Relaxed structures: In0.6875Ga0.3125As/In0.6875Al0.3125As on In0.625Al0.375As(001)

Each layer is strained to the substrate's lattice, and an alloy is one quasirandom cell.

Bulk In0.6875Ga0.3125As, strained in its (001) plane (16 As, 5 Ga and 11 In atoms), relaxed in r2SCAN+rVV10:
32
Lattice="8.3835 0 0 0 8.3835 0 0 0 11.955" pbc="T T T"
In 4.208 4.208 0.664
In 8.366 4.211 0.66
Ga 4.214 8.362 0.668
In 8.37 8.362 0.665
As 2.209 0.001 2.121
As 2.095 4.188 2.186
As 6.288 4.197 2.216
As 6.181 8.371 2.152
In 2.138 2.091 3.737
In 6.247 2.089 3.746
In 2.14 6.291 3.727
In 6.25 6.291 3.736
As 8.379 6.298 5.226
As 0.003 2.085 5.257
As 4.204 6.191 5.349
As 4.19 2.2 5.379
Ga 4.209 4.216 6.822
In 8.364 4.209 6.806
In 4.21 8.371 6.801
In 8.36 8.367 6.799
As 6.183 4.192 8.333
As 2.199 4.289 8.251
As 2.093 8.288 8.305
As 6.283 0.003 8.387
In 2.127 2.1 9.713
Ga 6.244 2.092 9.723
Ga 2.133 6.29 9.706
Ga 6.254 6.292 9.714
As 0.004 6.275 11.01
As 8.282 2.105 11.091
As 4.193 6.377 11.124
As 4.282 1.999 11.206

Bulk In0.6875Al0.3125As, strained in its (001) plane (5 Al, 16 As and 11 In atoms), relaxed in r2SCAN+rVV10:
32
Lattice="8.3835 0 0 0 8.3835 0 0 0 11.9496" pbc="T T T"
In 4.207 4.212 0.658
In 8.368 4.213 0.659
Al 4.208 8.365 0.67
In 8.369 8.361 0.667
As 2.206 0 2.12
As 6.177 8.373 2.147
As 2.097 4.189 2.186
As 6.287 4.198 2.214
In 2.134 2.088 3.735
In 6.25 2.087 3.742
In 2.136 6.293 3.728
In 6.251 6.294 3.735
As 8.378 6.298 5.229
As 0.001 2.086 5.256
As 4.203 6.186 5.347
As 4.191 2.196 5.373
Al 4.208 4.208 6.81
In 8.362 4.208 6.808
In 4.212 8.369 6.799
In 8.36 8.369 6.8
As 2.203 4.293 8.246
As 6.175 4.192 8.333
As 2.095 8.284 8.308
As 6.285 0.002 8.396
In 2.131 2.103 9.709
Al 6.252 2.097 9.712
Al 2.129 6.285 9.707
Al 6.256 6.288 9.71
As 0.002 6.277 10.996
As 8.284 2.105 11.084
As 4.192 6.387 11.11
As 4.293 1.997 11.199

A superlattice of the two layers (6 Al, 48 As, 6 Ga and 36 In atoms), relaxed in r2SCAN:
96
Lattice="8.3835 0 0 0 8.3835 0 0 0 35.8569" pbc="T T T"
In 0.011 4.182 0.671
In 4.182 4.181 0.721
In 0.01 0.01 0.796
Ga 4.181 0.008 0.759
As 2.215 0.009 2.238
As 6.169 0.018 2.208
As 2.083 4.184 2.248
As 6.301 4.174 2.217
In 6.251 6.281 3.735
In 2.137 2.104 3.81
In 6.248 2.104 3.797
In 2.139 6.281 3.789
As 8.363 6.297 5.248
As 8.38 2.089 5.302
As 4.197 2.207 5.422
As 4.222 6.185 5.369
Ga 4.216 4.22 6.841
In 8.359 4.216 6.824
In 4.216 8.367 6.819
In 8.355 8.362 6.822
As 2.2 4.292 8.245
As 6.183 4.193 8.336
As 2.094 8.287 8.315
As 6.284 0.002 8.405
In 2.127 2.11 9.707
Ga 6.247 2.103 9.718
Ga 2.134 6.28 9.698
Ga 6.256 6.282 9.708
As 0.004 6.246 10.989
As 8.281 2.136 11.078
As 4.195 6.363 11.1
As 4.285 2.013 11.189
In 8.366 8.357 12.533
In 4.213 4.212 12.615
In 8.358 4.218 12.644
Ga 4.219 8.356 12.562
As 2.194 8.377 13.96
As 6.198 8.351 14.012
As 2.111 4.193 14.146
As 6.268 4.209 14.2
In 2.139 2.033 15.606
In 6.246 2.029 15.627
In 2.14 6.346 15.617
In 6.246 6.343 15.679
As 0.009 2.046 17.107
As 0.019 6.332 17.136
As 4.183 1.975 17.234
As 4.174 6.405 17.262
In 0.012 4.18 18.607
In 0.011 0.007 18.732
Al 4.182 0.007 18.696
In 4.182 4.182 18.655
As 6.169 0.017 20.139
As 2.217 0.008 20.17
As 2.085 4.183 20.185
As 6.302 4.175 20.153
In 2.135 2.1 21.745
In 6.251 2.1 21.729
In 2.137 6.283 21.724
In 6.253 6.283 21.67
As 8.379 2.089 23.237
As 8.363 6.297 23.186
As 4.222 6.181 23.303
As 4.198 2.202 23.353
Al 4.214 4.214 24.764
In 8.356 4.214 24.762
In 4.217 8.364 24.753
In 8.354 8.364 24.758
As 2.203 4.297 26.173
As 6.285 0.001 26.349
As 6.173 4.194 26.27
As 2.094 8.282 26.252
In 2.132 2.114 27.634
Al 6.254 2.109 27.639
Al 2.129 6.275 27.631
Al 6.257 6.278 27.635
As 0.001 6.245 28.904
As 8.283 2.136 28.999
As 4.194 6.373 29.014
As 4.297 2.011 29.111
In 4.212 4.217 30.53
Al 4.212 8.359 30.487
In 8.364 8.357 30.457
In 8.361 4.219 30.567
As 2.191 8.377 31.881
As 6.192 8.354 31.93
As 2.113 4.195 32.068
As 6.267 4.211 32.12
In 2.136 2.032 33.526
In 6.247 2.03 33.548
In 2.137 6.349 33.54
In 6.249 6.348 33.598
As 0.008 2.049 35.029
As 0.018 6.333 35.059
As 4.183 1.978 35.151
As 4.175 6.403 35.18
